Relaxed structures from a DFT study of the gas-phase ligand exchange MoO2Br2 + Al(CH3)2Cl → MoO2BrCl + Al(CH3)2Br

They can include metastable forms and fragments. Learned potentials proposed many of the starting structures.

The reactants' complex (1 Al, 2 Br, 2 C, 1 Cl, 6 H, 1 Mo and 2 O atoms, singlet), relaxed in ωB97X-D3(BJ):
15
pbc="F F F"
Mo 0.726 -2.17 0.839
Br -0.995 -3.654 0.12
Br 2.957 -2.366 0.026
O 0.21 -0.561 1.178
O 0.964 -2.793 2.342
Al -0.195 0.578 -0.317
C 1.203 1.926 -0.353
H 1.169 2.513 -1.287
H 2.205 1.469 -0.292
H 1.108 2.639 0.483
C -2.119 0.845 -0.271
H -2.657 -0.114 -0.177
H -2.479 1.331 -1.193
H -2.425 1.484 0.575
Cl 0.326 -1.127 -1.675

An intermediate (1 Al, 2 Br, 2 C, 1 Cl, 6 H, 1 Mo and 2 O atoms, singlet), relaxed in ωB97X-D3(BJ):
15
pbc="F F F"
Mo -0.433 -0.706 2.586
Br 0.311 -1.983 0.442
Br -2.02 0.521 3.949
O -0.539 -2.185 3.332
O 1.035 -0.069 2.994
Al 0.006 0.087 -0.85
C 1.599 1.159 -0.584
H 1.896 1.195 0.476
H 2.453 0.754 -1.154
H 1.444 2.198 -0.922
C -0.919 -0.347 -2.496
H -1.276 0.564 -3.007
H -0.255 -0.874 -3.202
H -1.794 -0.992 -2.316
Cl -1.509 0.679 0.753
